Relaxed structures: F-43m BeTe(110) on I4/mmm Ba4Sb2O(001)

6 cells of BeTe(110) on 5 of Ba4Sb2O(001), with [1-10] along [2-10]; the film is strained by +4.0% and −1.9% in the plane and −0.8% along its normal. The learned potential PET-MAD placed the film on the substrate, for up to three pairs of terminations. DFT then relaxed up to 6 Å on each side of the interface, with the rest of the substrate held and the rest of the film rigid, and the same atoms of each slab alone.

The interface (60 Ba, 60 Be, 15 O, 30 Sb and 60 Te atoms), relaxed in r2SCAN+rVV10:
225
Lattice="5.2513 10.5025 0 -10.5025 5.2513 0 0 0 60.48" pbc="T T F"
Ba 0 0.003 7.472
Ba -5.252 5.254 7.472
Ba 0 5.254 7.472
Ba -5.252 10.506 7.472
Ba 0 10.506 7.472
Sb -2.625 2.626 8.039
Sb -7.876 7.878 8.039
Sb -2.625 7.878 8.039
Sb 2.627 7.878 8.039
Sb -2.625 13.129 8.039
O -10.497 5.254 10.108
O -5.246 5.254 10.108
O 0.006 5.254 10.108
O -5.246 10.505 10.108
O 0.005 10.505 10.108
Ba -5.249 2.629 10.459
Ba 0.003 2.629 10.459
Ba -7.879 5.251 10.456
Ba -2.628 5.251 10.456
Ba 2.623 5.251 10.456
Ba -5.249 7.88 10.459
Ba 0.003 7.88 10.459
Ba -2.628 10.502 10.456
Ba 2.623 10.502 10.456
Ba -5.249 13.131 10.459
Sb -2.626 2.626 13.093
Sb -7.877 7.877 13.093
Sb -2.626 7.877 13.093
Sb 2.626 7.877 13.093
Sb -2.626 13.128 13.093
Ba 0 0 13.693
Ba -5.251 5.251 13.693
Ba 0 5.251 13.693
Ba -5.251 10.502 13.693
Ba 0 10.502 13.693
Ba -2.626 2.626 16.592
Ba -7.877 7.877 16.592
Ba -2.626 7.877 16.592
Ba 2.626 7.877 16.592
Ba -2.626 13.128 16.592
Sb 0 0 17.192
Sb -5.251 5.251 17.192
Sb 0 5.251 17.192
Sb -5.251 10.502 17.192
Sb 0 10.502 17.192
Ba -5.251 2.626 19.701
O -2.626 2.626 19.701
Ba 0 2.626 19.701
Ba -7.877 5.251 19.701
Ba -2.626 5.251 19.701
Ba 2.626 5.251 19.701
O -7.877 7.877 19.701
Ba -5.251 7.877 19.701
O -2.626 7.877 19.701
Ba 0 7.877 19.701
O 2.626 7.877 19.701
Ba -2.626 10.502 19.701
Ba 2.626 10.502 19.701
Ba -5.251 13.128 19.701
O -2.626 13.128 19.701
Sb 0 0 22.209
Sb -5.251 5.251 22.209
Sb 0 5.251 22.209
Sb -5.251 10.502 22.209
Sb 0 10.502 22.209
Ba -2.626 2.626 22.809
Ba -7.877 7.877 22.809
Ba -2.626 7.877 22.809
Ba 2.626 7.877 22.809
Ba -2.626 13.128 22.809
Ba 0 0 25.708
Ba -5.251 5.251 25.708
Ba 0 5.251 25.708
Ba -5.251 10.502 25.708
Ba 0 10.502 25.708
Sb -2.626 2.626 26.308
Sb -7.877 7.877 26.308
Sb -2.626 7.877 26.308
Sb 2.626 7.877 26.308
Sb -2.626 13.128 26.308
Ba -5.227 2.646 28.914
Ba 2.621 5.27 28.938
Ba -0.033 7.873 28.881
Ba -2.651 10.534 28.902
Ba 2.623 10.491 28.864
Ba -5.267 13.135 28.928
Ba -0.011 2.602 28.971
Ba -7.869 5.203 28.981
Ba -2.607 5.244 28.977
Ba -5.217 7.86 28.975
O -0.02 10.516 29.06
O -5.239 15.739 29.169
O 0.027 5.229 29.324
O -5.24 5.25 29.318
O -5.284 10.505 29.287
Sb -2.593 2.578 31.304
Sb -2.624 7.923 31.253
Sb 2.562 7.885 31.292
Sb -7.843 7.809 31.442
Sb -2.624 13.153 31.44
Ba -0.019 10.515 31.78
Ba -5.142 5.145 32.045
Ba 0.019 5.368 31.986
Ba 5.099 10.367 31.988
Ba -5.232 10.597 31.961
Be -7.881 7.679 33.779
Te -7.44 9.753 34.919
Te -9.076 5.989 35.011
Te -1.962 6.798 35.048
Te -5.45 12.998 35.022
Te -3.774 3.355 35.104
Te -0.24 10.317 35.197
Be -3.409 14.161 35.371
Be -1.844 4.552 35.718
Be -0.039 8.009 35.671
Be -5.396 10.723 35.672
Be 1.703 11.585 35.665
Te -5.463 6.404 36.979
Be 0.308 1.345 37.094
Te -0.151 3.733 37.143
Be -4.982 4.063 37.141
Be 2.015 4.852 37.104
Be -3.298 7.386 37.116
Be 3.79 8.348 37.079
Te -3.704 9.84 37.095
Te 3.363 10.754 37.132
Be -1.559 11.017 37.141
Te -1.913 13.417 37.092
Te 1.607 7.254 37.171
Be -6.67 7.007 39.007
Te -3.684 3.321 39.102
Be -1.5 4.417 39.123
Te -8.91 5.953 39.08
Te -1.93 6.827 39.091
Be 0.248 7.931 39.125
Te -7.184 9.427 39.072
Te -0.203 10.339 39.094
Be -5.006 10.531 39.101
Be 2.004 11.424 39.113
Te -5.429 12.948 39.078
Be -3.24 14.051 39.084
Be 0.265 1.349 41.063
Te -0.179 3.76 41.062
Be -4.986 3.974 41.063
Be 2.015 4.849 41.063
Te -5.43 6.386 41.062
Te 1.572 7.261 41.062
Be -3.236 7.475 41.063
Be 3.766 8.35 41.063
Te -3.679 9.886 41.062
Te 3.322 10.761 41.062
Be -1.486 10.976 41.063
Te -1.929 13.387 41.062
Te -3.679 3.322 43.041
Be -1.486 4.412 43.042
Te -8.931 5.948 43.041
Te -1.929 6.823 43.041
Be -6.737 7.037 43.042
Be 0.265 7.913 43.042
Te -7.18 9.449 43.041
Te -0.179 10.324 43.041
Be -4.986 10.538 43.042
Be 2.015 11.414 43.042
Te -5.43 12.95 43.041
Be -3.236 14.039 43.042
Be 0.265 1.349 45.021
Te -0.179 3.76 45.02
Be -4.986 3.974 45.021
Be 2.015 4.849 45.021
Te -5.43 6.386 45.02
Te 1.572 7.261 45.02
Be -3.236 7.475 45.021
Be 3.766 8.35 45.021
Te -3.679 9.886 45.02
Te 3.322 10.761 45.02
Be -1.486 10.976 45.021
Te -1.929 13.387 45.02
Te -3.679 3.322 46.999
Be -1.486 4.412 47
Te -8.931 5.948 46.999
Te -1.929 6.823 46.999
Be -6.737 7.037 47
Be 0.265 7.913 47
Te -7.18 9.449 46.999
Te -0.179 10.324 46.999
Be -4.986 10.538 47
Be 2.015 11.414 47
Te -5.43 12.95 46.999
Be -3.236 14.039 47
Be 0.259 1.354 48.957
Te -0.185 3.764 48.973
Be -4.992 3.979 48.957
Be 2.01 4.854 48.957
Te -5.437 6.389 48.973
Te 1.565 7.265 48.973
Be -3.242 7.48 48.957
Be 3.76 8.355 48.957
Te -3.686 9.89 48.973
Te 3.316 10.766 48.973
Be -1.491 10.981 48.957
Te -1.936 13.391 48.973
Te -3.668 3.321 50.931
Te -8.92 5.946 50.931
Te -1.918 6.821 50.931
Te -7.169 9.447 50.931
Te -0.168 10.322 50.931
Te -5.419 12.948 50.931
Be -1.478 4.413 50.995
Be -6.729 7.038 50.995
Be 0.273 7.913 50.995
Be -4.979 10.539 50.995
Be 2.023 11.414 50.995
Be -3.228 14.04 50.995
Be -0.102 1.535 52.394
Be -5.354 4.161 52.394
Be 1.648 5.036 52.394
Be -3.603 7.662 52.394
Be 3.398 8.537 52.394
Be -1.853 11.163 52.394
Te -0.258 3.801 53.029
Te -5.509 6.427 53.029
Te 1.493 7.302 53.029
Te -3.759 9.928 53.029
Te 3.243 10.803 53.029
Te -2.008 13.429 53.029

The strained slab of F-43m BeTe(110) alone (60 Be and 60 Te atoms), relaxed in r2SCAN+rVV10:
120
Lattice="5.2513 10.5025 0 -10.5025 5.2513 0 0 0 32" pbc="T T F"
Te -3.768 3.362 7.002
Te -9.02 5.987 7.002
Te -2.018 6.862 7.001
Te -7.269 9.488 7.002
Te -0.268 10.362 7.002
Te -5.519 12.989 7.001
Be -1.862 4.597 7.636
Be -7.115 7.222 7.637
Be -0.112 8.096 7.636
Be -5.364 10.723 7.637
Be 1.637 11.598 7.638
Be -3.613 14.223 7.637
Be 0.263 1.346 9.037
Be -4.988 3.972 9.037
Be 2.014 4.847 9.037
Be -3.238 7.473 9.037
Be 3.764 8.348 9.037
Be -1.487 10.973 9.037
Te -0.178 3.755 9.1
Te -5.429 6.381 9.1
Te 1.572 7.256 9.1
Te -3.679 9.882 9.1
Te 3.323 10.757 9.1
Te -1.928 13.383 9.1
Te -3.696 3.323 11.059
Be -1.501 4.414 11.075
Te -8.947 5.949 11.059
Te -1.945 6.824 11.059
Be -6.753 7.04 11.075
Be 0.249 7.915 11.075
Te -7.197 9.45 11.059
Te -0.195 10.325 11.059
Be -5.002 10.541 11.075
Be 1.999 11.416 11.075
Te -5.446 12.951 11.059
Be -3.252 14.041 11.075
Be 0.257 1.345 13.033
Te -0.187 3.756 13.032
Be -4.994 3.971 13.033
Be 2.007 4.846 13.033
Te -5.438 6.382 13.032
Te 1.564 7.257 13.032
Be -3.244 7.471 13.033
Be 3.758 8.346 13.033
Te -3.687 9.883 13.032
Te 3.314 10.758 13.032
Be -1.493 10.972 13.033
Te -1.937 13.383 13.032
Te -3.687 3.318 15.011
Be -1.493 4.408 15.012
Te -8.939 5.944 15.011
Te -1.937 6.819 15.011
Be -6.745 7.034 15.012
Be 0.257 7.909 15.012
Te -7.188 9.445 15.011
Te -0.186 10.32 15.011
Be -4.994 10.535 15.012
Be 2.007 11.41 15.012
Te -5.438 12.946 15.011
Be -3.244 14.035 15.012
Be 0.257 1.345 16.991
Te -0.187 3.756 16.99
Be -4.994 3.971 16.991
Be 2.007 4.846 16.991
Te -5.438 6.382 16.99
Te 1.564 7.257 16.99
Be -3.244 7.471 16.991
Be 3.758 8.346 16.991
Te -3.687 9.883 16.99
Te 3.314 10.758 16.99
Be -1.493 10.972 16.991
Te -1.937 13.383 16.99
Te -3.687 3.318 18.969
Be -1.493 4.408 18.97
Te -8.939 5.944 18.969
Te -1.937 6.819 18.969
Be -6.745 7.034 18.97
Be 0.257 7.909 18.97
Te -7.188 9.445 18.969
Te -0.186 10.32 18.969
Be -4.994 10.535 18.97
Be 2.007 11.41 18.97
Te -5.438 12.946 18.969
Be -3.244 14.035 18.97
Be 0.251 1.35 20.927
Te -0.193 3.76 20.943
Be -5 3.975 20.927
Be 2.002 4.851 20.927
Te -5.444 6.386 20.943
Te 1.557 7.261 20.943
Be -3.25 7.476 20.927
Be 3.752 8.351 20.927
Te -3.694 9.887 20.943
Te 3.308 10.762 20.943
Be -1.499 10.977 20.927
Te -1.944 13.387 20.943
Te -3.676 3.317 22.901
Te -8.928 5.942 22.901
Te -1.926 6.817 22.901
Te -7.177 9.443 22.901
Te -0.175 10.318 22.901
Te -5.427 12.944 22.901
Be -1.486 4.409 22.964
Be -6.737 7.034 22.964
Be 0.265 7.91 22.964
Be -4.987 10.535 22.964
Be 2.015 11.411 22.964
Be -3.236 14.036 22.964
Be -0.11 1.532 24.364
Be -5.362 4.157 24.364
Be 1.64 5.032 24.364
Be -3.611 7.658 24.364
Be 3.391 8.533 24.364
Be -1.861 11.159 24.364
Te -0.266 3.797 24.999
Te -5.517 6.423 24.999
Te 1.485 7.298 24.999
Te -3.766 9.924 24.999
Te 3.235 10.799 24.999
Te -2.016 13.425 24.999
